Relaxed structures: P31c Si3N4(10-10) on I-42d CuAlS2(101)

2 cells of Si3N4(10-10) on 3 of CuAlS2(101), with [1-213] along [1-3-1]; the film is strained by +4.2% and +2.2% in the plane and −1.9% along its normal. The learned potential PET-MAD placed the film on the substrate, for up to three pairs of terminations. DFT then relaxed up to 6 Å on each side of the interface, with the rest of the substrate held and the rest of the film rigid, and the same atoms of each slab alone.

The strained slab of P31c Si3N4(10-10) alone (96 N and 72 Si atoms), relaxed in r2SCAN+rVV10:
168
Lattice="7.9158 5.8518 0 -7.9158 5.8518 0 0 0 33.6" pbc="T T F"
N 1.509 1.314 6.823
N 1.509 7.165 6.823
N -0.975 2.865 6.931
N -0.975 8.716 6.931
N -3.78 8.361 7.205
N 4.136 8.361 7.205
Si 0.415 2.303 7.484
Si -4.943 7.322 7.536
Si 2.973 7.322 7.536
Si 0.415 8.155 7.484
Si -2.301 2.675 7.888
Si -2.301 8.527 7.888
N -2.266 4.075 9.04
Si -1.393 5.524 9.012
Si 6.522 5.524 9.012
N -2.266 9.927 9.04
N -4.963 6.482 9.069
N 2.953 6.482 9.068
N -2.193 6.983 9.061
N 5.723 6.983 9.061
N 0.71 2.413 9.241
N 0.71 8.265 9.241
N 0.22 5.355 9.499
N 0.22 11.207 9.499
Si -6.546 6.715 9.74
Si 1.369 6.715 9.74
Si -3.591 6.752 10.104
Si 4.324 6.752 10.104
Si 0.356 3.734 10.304
Si 0.356 9.586 10.304
Si -2.67 3.792 10.701
Si -2.67 9.644 10.701
N -3.798 8.313 10.937
N 4.118 8.313 10.937
N -3.274 5.386 11.224
N 4.642 5.386 11.224
N -1.046 3.524 11.326
N -1.046 9.376 11.326
N -6.177 6.903 11.433
N 1.739 6.903 11.433
N 1.646 3.968 11.461
N 1.646 9.819 11.461
Si 2.605 2.543 11.821
Si 2.605 8.395 11.821
Si -6.314 5.466 12.404
Si 1.602 5.466 12.404
Si -0.799 3.831 13.014
Si -3.318 5.478 12.97
Si 4.598 5.478 12.97
Si -0.799 9.683 13.014
N 0.026 5.408 13.206
N 0.026 11.259 13.206
N 2.95 2.557 13.512
N -2.489 4.005 13.505
N -4.966 5.485 13.504
N 2.95 5.485 13.504
N -2.488 6.932 13.509
N 5.427 6.932 13.509
N 2.95 8.409 13.512
N -2.489 9.857 13.505
N 0.031 2.48 13.809
N 0.031 8.332 13.809
Si -0.799 0.906 14.004
Si -3.318 2.551 14.046
Si -0.799 6.758 14.004
Si -3.318 8.403 14.046
Si 1.603 2.558 14.618
Si 1.603 8.409 14.618
Si -5.322 5.491 15.198
Si 2.594 5.491 15.198
N 1.709 4.009 15.581
N -6.271 6.915 15.575
N 1.645 6.915 15.575
N 1.709 9.861 15.581
N -1.046 6.416 15.695
N 6.87 6.416 15.695
N -3.261 2.442 15.794
N -3.261 8.294 15.794
N -3.802 5.381 16.09
N 4.113 5.381 16.09
Si -2.649 6.717 16.327
Si 5.267 6.717 16.327
Si 0.338 0.864 16.721
Si 0.338 6.716 16.721
Si -3.617 3.792 16.879
Si 4.299 3.792 16.879
Si 1.312 3.792 17.271
Si 1.312 9.644 17.271
N 0.158 2.457 17.505
N 0.158 8.309 17.505
N -7.217 5.367 17.804
N 0.699 5.367 17.804
N 2.916 3.492 17.902
N 2.916 9.344 17.902
N -2.307 3.988 18.024
N -2.248 6.934 18.015
N 5.667 6.934 18.015
N -2.307 9.84 18.024
Si -1.361 2.562 18.398
Si -1.361 8.414 18.398
Si -2.357 5.484 18.98
Si 5.559 5.484 18.98
Si -4.757 3.831 19.596
Si 3.159 3.831 19.596
Si -7.276 5.478 19.552
Si 0.64 5.478 19.552
N -3.932 5.408 19.787
N 3.984 5.408 19.787
N -1.008 2.557 20.093
N 1.469 4.005 20.086
N -1.008 5.485 20.085
N 6.908 5.485 20.085
N -6.446 6.932 20.091
N 1.469 6.932 20.091
N -1.008 8.409 20.093
N 1.469 9.857 20.086
N -3.927 8.332 20.39
N 3.989 8.332 20.39
Si 0.64 2.551 20.628
Si -4.757 6.758 20.585
Si 3.159 6.758 20.585
Si 0.64 8.403 20.628
Si -2.354 2.558 21.2
Si -2.355 8.409 21.2
Si -1.351 5.483 21.768
Si 6.565 5.483 21.768
N -2.306 6.906 22.142
N 5.61 6.906 22.142
N -2.22 3.991 22.168
N -2.22 9.843 22.168
N -5.004 6.448 22.275
N 2.912 6.448 22.275
N 0.687 2.462 22.377
N 0.687 8.313 22.377
N 0.159 5.394 22.656
N 0.159 11.245 22.656
Si -6.63 6.719 22.896
Si 1.286 6.719 22.896
Si -3.595 6.668 23.287
Si 4.32 6.668 23.287
Si 0.363 3.835 23.484
Si 0.363 9.687 23.484
Si -2.589 3.8 23.855
Si -2.589 9.652 23.855
N -3.745 8.293 24.091
N 4.171 8.293 24.091
N -3.244 5.351 24.352
N 4.671 5.351 24.352
N -1.006 3.556 24.523
N 1.764 4.063 24.53
N -1.006 9.408 24.523
N 1.764 9.915 24.53
Si 2.559 2.603 24.561
N -6.225 7.003 24.558
N 1.691 7.003 24.558
Si 2.559 8.454 24.561
Si -6.258 5.609 25.719
Si 1.658 5.609 25.719
Si -0.981 4.39 26.065
Si -3.537 5.233 26.105
Si 4.379 5.233 26.105
Si -0.981 10.241 26.065
N 0.169 5.452 26.383
N 0.169 11.303 26.383
N -4.928 5.781 26.671
N 2.988 5.781 26.671
N -2.451 4.231 26.769
N 5.465 4.231 26.769
